Relaxed point defects in LuTaO4 (C2/c)

Each is one defect in a periodic cell, named by the atoms that it adds and removes. Nearby atoms may have rearranged, and its site needn't be the most stable one. Unless it was free, the lattice is the bulk crystal's, which may come from another functional.

Ta in place of one O atom (Lu10O39Ta11, charge +4, atomic moments summing to 0.8 μB), loosely relaxed in r2SCAN:
60
Lattice="7.0714 5.4154 3.8022 7.0714 -5.4154 3.8022 3.1529 5.4154 -7.5746" pbc="T T T"
O 4.005 5.078 -6.521
O 5.51 3.197 -5.056
O 5.893 5.753 -4.781
Ta 4.053 4.325 -4.712
Lu 7.515 4.006 -4.629
O 2.644 3.106 -4.478
O 7.261 2.288 -3.175
O 10.847 7.636 -3.167
Ta 5.879 1.071 -2.966
Ta 9.321 6.646 -2.887
Lu 9.341 1.427 -2.775
O 7.909 7.921 -2.802
O 7.537 5.196 -2.702
O 4.525 2.322 -2.595
O 11.507 2.283 -2.529
O 9.106 3.143 -1.312
O 9.586 5.785 -1.187
O 6.015 0.375 -1.111
Lu 4.532 3.952 -1.144
Lu 7.733 -1.337 -0.972
Ta 7.767 4.375 -0.95
O 12.615 5.78 -0.971
O 13.173 3.28 -0.906
O 2.502 0.283 -0.846
O 9.487 0.372 -0.772
Ta 14.859 4.168 -0.793
O 5.954 5.811 -0.756
Lu 11.011 3.949 -0.693
O 6.416 3.143 -0.546
O 3.918 2.309 0.585
O 10.929 2.263 0.706
O 7.97 5.179 0.808
O 7.523 -2.944 0.922
O 4.431 -0.294 0.89
O 11.318 -0.315 0.882
Lu 6.162 1.426 0.896
O 14.759 5.138 0.86
O 7.795 -0.235 0.956
Ta 2.622 0.913 0.968
Lu 12.955 1.456 1.001
Lu 9.578 6.87 0.965
Ta 9.544 1.019 1.11
O 11.176 5.104 1.111
O 8.214 2.291 1.331
O 5.964 2.982 2.509
O 9.369 -2.272 2.648
Ta 7.646 -1.326 2.587
O 12.821 3.136 2.56
Lu 7.994 3.979 2.793
Ta 11.42 4.34 2.881
O 6.289 0.21 3.04
O 9.663 0.213 2.999
O 10.013 3.139 3.189
O 6.328 -2.401 3.276
Ta 9.608 -1.506 4.573
Ta 13.216 1.155 4.82
Lu 9.776 1.669 4.795
O 11.339 -0.464 4.96
O 11.805 2.309 5.125
O 13.279 0.228 6.531

Ta in place of one O atom (Lu10O39Ta11, charge +6, atomic moments summing to 0.8 μB), loosely relaxed in r2SCAN:
60
Lattice="7.0714 5.4154 3.8022 7.0714 -5.4154 3.8022 3.1529 5.4154 -7.5746" pbc="T T T"
O 4.061 4.946 -6.541
O 5.483 3.144 -5.01
Ta 4.066 4.332 -4.66
O 5.879 5.665 -4.743
Lu 7.525 3.943 -4.639
O 2.685 3.134 -4.399
O 10.77 7.677 -3.224
O 7.401 2.34 -3.051
Lu 9.418 1.413 -2.996
Ta 9.329 6.57 -2.904
Ta 5.984 1.151 -2.783
O 11.56 2.108 -2.682
O 7.656 5.082 -2.686
O 4.578 2.402 -2.583
O 7.957 7.776 -2.59
Lu 4.584 4.081 -1.229
O 9.661 5.762 -1.165
O 9.487 0.371 -1.056
Lu 7.783 -1.339 -0.992
O 6.107 0.307 -1.04
O 9.258 2.976 -0.995
O 2.454 0.168 -0.935
O 13.239 3.273 -0.888
Ta 7.812 4.327 -0.92
Ta 14.814 4.464 -0.925
O 6.015 5.795 -0.86
O 12.919 5.809 -0.786
Lu 11.157 4.178 -0.697
O 6.414 3.143 -0.588
Ta 9.549 1.486 0.487
O 3.932 2.09 0.556
O 7.938 5.265 0.741
O 4.345 -0.49 0.808
O 11.095 2.559 0.795
O 14.855 5.13 0.846
O 7.588 -2.793 0.95
O 11.049 -0.047 0.9
Ta 2.638 0.627 0.909
Lu 6.094 1.444 0.922
Lu 13.031 1.488 0.946
O 7.982 -0.107 0.954
Lu 9.625 6.896 0.956
O 11.284 5.189 1.151
O 8.124 2.349 1.301
Ta 7.695 -1.16 2.524
O 5.8 3.129 2.459
O 9.472 -1.968 2.6
O 12.879 2.995 2.775
Lu 7.903 3.943 2.774
Ta 11.375 4.138 2.8
O 6.168 0.266 2.887
O 6.415 -2.3 3.202
O 9.961 2.974 3.166
O 8.327 -0.415 4.328
Ta 13.252 1.341 4.629
Ta 9.715 -1.842 4.652
O 11.171 -0.448 4.697
Lu 9.637 1.588 4.884
O 11.727 2.228 5.148
O 13.249 0.357 6.36

Ta in place of one Lu atom (Lu9O40Ta11, charge +1, atomic moments summing to 0.8 μB), loosely relaxed in r2SCAN:
60
Lattice="7.0714 5.4154 3.8022 7.0714 -5.4154 3.8022 3.1529 5.4154 -7.5746" pbc="T T T"
O 3.831 5.104 -6.517
O 5.542 3.122 -5.074
O 5.908 5.735 -4.889
Ta 4.127 4.3 -4.751
Lu 7.605 3.972 -4.746
O 2.722 3.131 -4.377
O 7.464 2.207 -3.254
O 10.8 7.682 -3.146
O 11.228 5.044 -2.926
Ta 5.967 1.13 -2.81
Ta 9.398 1.403 -2.826
Ta 9.398 6.497 -2.826
O 7.567 5.045 -2.727
O 4.552 2.297 -2.516
O 7.995 7.682 -2.505
O 11.331 2.207 -2.397
O 9.119 3.055 -1.407
O 6.126 0.303 -1.074
Ta 7.735 4.274 -0.952
O 9.532 5.703 -1.046
Lu 7.748 -1.441 -0.937
O 9.399 0.418 -0.874
Lu 4.286 3.99 -0.94
Lu 11.191 3.972 -0.906
Ta 14.67 4.299 -0.902
O 2.446 0.303 -0.806
O 5.957 5.716 -0.821
O 12.888 5.735 -0.763
O 6.338 3.065 -0.662
O 13.255 3.122 -0.579
O 4.019 2.297 0.637
O 10.937 2.302 0.645
O 4.442 -0.332 0.814
O 11.327 -0.339 0.829
O 7.865 5.045 0.843
Ta 2.603 1.13 0.931
O 14.965 5.104 0.864
Ta 9.54 1.103 0.959
Lu 6.09 1.405 0.952
Lu 13.003 1.406 0.959
Lu 9.553 6.821 0.97
O 7.778 -0.37 1.079
O 11.2 5.083 1.109
O 8.137 2.287 1.278
O 5.85 3.131 2.497
O 12.775 3.094 2.521
O 9.305 -2.35 2.584
O 9.686 0.3 2.744
Ta 7.908 -1.142 2.874
Lu 7.896 3.975 2.859
Ta 11.358 4.261 2.862
O 6.11 0.287 2.968
O 9.94 3.094 3.202
O 6.525 -2.362 3.329
O 14.577 2.288 4.448
Ta 13.173 1.103 4.766
Lu 9.711 1.406 4.766
O 11.387 -0.339 4.896
O 11.776 2.302 5.08
O 13.316 0.418 6.598

Ta in place of one Lu atom (Lu23O96Ta25, charge +2), relaxed in r2SCAN:
144
Lattice="0.4593 -5.4154 11.3708 -6.9183 10.8307 -0.0119 -6.9183 -10.8307 -0.0119" pbc="T T T"
O -6.336 -3.133 0.606
O -2.694 2.153 0.615
O -9.807 2.32 0.604
O -6.337 7.721 0.611
O -5.917 -5.779 0.825
O -9.426 -0.309 0.808
O -2.294 -0.306 0.835
O -5.939 5.084 0.81
Ta -7.745 -9.412 0.934
Ta -7.745 -4.305 0.938
Lu -11.209 -4.005 0.921
Lu -4.284 -4.005 0.948
Ta -11.188 1.135 0.904
Lu -7.745 1.429 0.936
Ta -7.746 6.537 0.932
O -9.575 -5.78 1.049
O -13.199 -0.308 1.032
Ta -4.302 1.134 0.966
O -6.064 -0.308 1.066
O -9.55 5.084 1.055
O -5.877 -8.678 1.268
O -9.157 -3.134 1.267
O -2.236 -3.11 1.266
O -5.682 2.32 1.263
O -8 -7.755 2.328
O -11.461 -2.286 2.46
O -4.535 -2.298 2.494
O -7.989 3.128 2.485
O -7.601 -5.114 2.705
O -11.102 0.331 2.661
O -4.103 0.321 2.69
O -7.587 5.769 2.711
O -7.813 -10.305 2.817
Lu -5.951 -6.826 2.845
Ta -9.399 -6.539 2.823
Lu -9.406 -1.426 2.825
Lu -2.501 -1.428 2.832
Ta -12.864 -1.118 2.781
Ta -5.953 -1.133 2.837
Lu -5.943 4.011 2.84
Ta -9.408 4.295 2.827
O -7.754 0.33 2.945
O -11.184 -5.099 2.952
O -4.293 -5.083 2.965
O -3.917 -7.732 3.097
O -3.875 3.086 3.104
O -7.359 -2.309 3.16
O -0.46 -2.237 3.19
O -6.209 -8.509 4.365
O -9.649 -3.12 4.383
O -2.732 -3.11 4.404
O -6.181 2.296 4.373
O -5.851 -11.141 4.555
O -9.243 -5.764 4.601
O -2.331 -5.758 4.611
O -5.767 -0.336 4.59
Ta -7.616 -9.683 4.711
Ta -11.055 -4.298 4.728
Ta -4.134 -4.296 4.742
Lu -7.595 -3.997 4.735
Ta -7.603 1.132 4.714
Lu -11.069 1.437 4.701
Lu -4.135 1.432 4.723
Lu -7.599 6.853 4.729
O -9.425 -0.329 4.83
O -2.431 -0.308 4.818
O -5.945 -5.75 4.86
O -5.944 5.084 4.858
O -9.004 -8.487 5.026
O -12.458 -3.106 5.035
O -9.016 2.308 5.039
O -5.545 -3.118 5.07
O -4.38 -7.705 6.278
O -7.837 -2.291 6.286
O -0.913 -2.276 6.296
O -4.383 3.133 6.283
O -7.44 -10.458 6.484
O -10.905 -5.067 6.512
O -3.964 -5.07 6.522
O -7.437 0.348 6.483
Lu -5.788 -12.23 6.603
Lu -9.243 -6.825 6.628
Lu -2.327 -6.826 6.641
Ta -5.782 -6.525 6.64
Lu -5.78 -1.419 6.621
Ta -9.248 -1.114 6.603
Ta -2.322 -1.099 6.616
Ta -5.789 4.311 6.635
O -11.078 0.349 6.718
O -4.116 0.346 6.728
O -7.594 -5.066 6.764
O -7.591 5.787 6.751
O -7.199 3.133 6.948
O -7.192 -7.701 6.962
O -10.658 -2.288 6.957
O -3.72 -2.284 6.974
O -9.485 -8.529 8.174
O -12.948 -3.072 8.196
O -6.013 -3.106 8.207
O -9.494 2.307 8.189
O -5.607 -5.744 8.417
O -9.099 -0.328 8.38
O -2.155 -0.336 8.397
O -5.679 5.106 8.429
Ta -3.981 -9.715 8.509
Lu -7.433 -9.408 8.512
Ta -7.427 -4.281 8.53
Ta -0.497 -4.269 8.537
Lu -10.898 -3.98 8.519
Lu -3.96 -3.98 8.538
Ta -3.976 1.122 8.513
Lu -7.436 1.433 8.504
O -5.797 -11.182 8.643
O -5.772 -0.34 8.638
O -9.264 -5.748 8.655
O -2.261 -5.727 8.694
O -5.382 2.304 8.844
O -5.383 -8.535 8.862
O -8.851 -3.116 8.865
O -1.903 -3.095 8.887
O -7.672 -7.722 10.086
O -11.157 -2.33 10.138
O -7.653 3.177 10.057
O -4.192 -2.314 10.155
O -3.855 -10.514 10.289
O -7.28 -5.083 10.3
O -3.812 0.333 10.286
Ta -5.632 -11.952 10.42
Lu -5.624 -6.839 10.419
Ta -9.078 -6.547 10.408
O -0.299 -4.89 10.431
Lu -9.087 -1.403 10.397
Lu -2.157 -1.413 10.41
Ta -5.622 -1.122 10.411
Lu -5.613 3.987 10.417
O -7.431 -10.528 10.541
Ta -2.167 -6.533 10.456
O -7.444 0.352 10.522
O -10.929 -5.095 10.552
O -3.931 -5.083 10.578
O -10.497 -7.714 10.746
O -3.569 -7.701 10.78
O -7.041 -2.288 10.753
O -7.029 -13.171 10.914

Lu in place of one Ta atom (Lu25O96Ta23, charge -2), relaxed in r2SCAN:
144
Lattice="0.4593 -5.4154 11.3708 -6.9183 10.8307 -0.0119 -6.9183 -10.8307 -0.0119" pbc="T T T"
O -9.802 2.334 0.605
O -2.87 2.285 0.567
O -6.352 7.718 0.594
O -6.134 -2.924 0.656
O -5.855 -5.763 0.821
O -2.457 -0.352 0.831
O -9.426 -0.261 0.794
O -5.977 5.07 0.81
Lu -7.748 -9.418 0.939
Lu -7.745 -4.208 0.937
Lu -11.206 -3.964 0.936
Lu -4.28 -3.961 0.928
Ta -11.206 1.139 0.917
Ta -4.282 1.127 0.949
Lu -7.739 1.442 0.925
Ta -7.743 6.519 0.931
O -9.638 -5.766 1.049
O -13.046 -0.346 1.045
O -6.049 -0.268 1.063
O -9.507 5.075 1.052
O -9.355 -2.92 1.198
O -5.706 -8.544 1.314
O -2.215 -3.113 1.29
O -5.68 2.328 1.261
O -8.018 -7.761 2.485
O -7.973 3.121 2.495
O -11.518 -2.306 2.555
O -4.464 -2.296 2.595
O -11.075 0.335 2.693
O -4.087 0.357 2.709
O -7.578 5.765 2.72
Lu -5.974 -6.822 2.832
Ta -9.355 -6.488 2.812
Lu -9.438 -1.449 2.783
Lu -2.463 -1.413 2.849
Ta -5.958 -1.205 2.765
Ta -12.879 -1.09 2.833
Lu -5.906 3.997 2.83
Ta -9.389 4.294 2.825
O -7.661 -5.209 2.861
O -7.778 0.312 2.906
O -7.743 -10.483 2.974
O -11.242 -5.053 2.953
O -4.267 -5.071 2.965
O -7.38 -2.364 3.124
O -3.887 -7.702 3.177
O -0.438 -2.279 3.223
O -3.869 3.142 3.195
O -6.179 -8.528 4.401
O -9.656 -3.122 4.406
O -2.706 -3.12 4.441
O -6.178 2.257 4.358
O -5.821 -0.4 4.534
O -5.78 -11.154 4.626
O -2.307 -5.764 4.611
Ta -7.587 -9.701 4.746
O -9.368 -5.759 4.667
Ta -11.041 -4.325 4.739
Ta -4.125 -4.295 4.737
Lu -7.616 -4.036 4.737
Ta -7.591 1.078 4.679
Lu -11.037 1.421 4.705
Lu -4.128 1.432 4.701
Lu -7.578 6.833 4.728
O -9.383 -0.344 4.823
O -5.912 -5.765 4.877
O -2.48 -0.333 4.857
O -5.937 5.05 4.859
O -8.98 2.28 5.035
O -9.002 -8.539 5.087
O -12.464 -3.153 5.106
O -5.563 -3.151 5.072
O -4.357 -7.722 6.276
O -7.841 -2.304 6.285
O -0.914 -2.298 6.311
O -4.381 3.107 6.298
O -7.436 -10.507 6.508
O -3.947 -5.084 6.504
O -7.419 0.329 6.469
Lu -5.768 -12.262 6.621
Lu -2.311 -6.852 6.617
Lu -9.255 -6.849 6.65
Ta -5.773 -6.561 6.631
O -10.934 -5.086 6.554
Lu -5.804 -1.436 6.596
Ta -9.248 -1.12 6.6
Ta -2.343 -1.142 6.617
Ta -5.775 4.299 6.637
O -11.007 0.334 6.696
O -4.169 0.327 6.716
O -7.586 5.757 6.735
O -7.62 -5.104 6.762
O -7.194 -7.726 6.946
O -3.757 -2.313 6.948
O -7.19 3.123 6.945
O -10.643 -2.302 6.964
O -9.474 2.268 8.116
O -9.479 -8.574 8.165
O -12.952 -3.116 8.165
O -6.044 -3.143 8.174
O -5.613 -5.757 8.384
O -9.067 -0.359 8.375
O -2.224 -0.359 8.376
O -5.662 5.081 8.419
Ta -3.979 -9.729 8.51
Lu -7.422 -9.449 8.52
Ta -7.439 -4.334 8.543
Ta -0.526 -4.289 8.518
Lu -10.912 -3.983 8.546
Lu -3.985 -3.999 8.518
Ta -3.997 1.105 8.498
Lu -7.445 1.415 8.493
O -5.662 -11.165 8.589
O -2.318 -5.746 8.62
O -5.797 -0.356 8.619
O -9.22 -5.812 8.707
O -5.375 -8.529 8.82
O -5.404 2.289 8.814
O -8.852 -3.161 8.878
O -1.936 -3.114 8.851
O -7.674 3.129 10.032
O -7.649 -7.773 10.105
O -11.158 -2.271 10.056
O -4.227 -2.291 10.061
O -3.777 -10.468 10.287
O -7.231 -5.103 10.309
O -0.387 -5.068 10.296
O -3.854 0.343 10.28
Ta -5.679 -11.908 10.434
O -7.379 -10.628 10.383
Lu -5.585 -6.866 10.445
Ta -2.146 -6.507 10.404
Lu -9.117 -1.414 10.401
Lu -2.145 -1.411 10.422
Ta -5.636 -1.118 10.402
Lu -5.655 4 10.408
Ta -9.075 -6.622 10.473
O -10.95 -5.058 10.537
O -3.947 -5.081 10.535
O -7.44 0.35 10.51
O -10.57 -7.708 10.646
O -3.509 -7.726 10.676
O -7.05 -2.295 10.732
O -7.018 -13.176 10.763
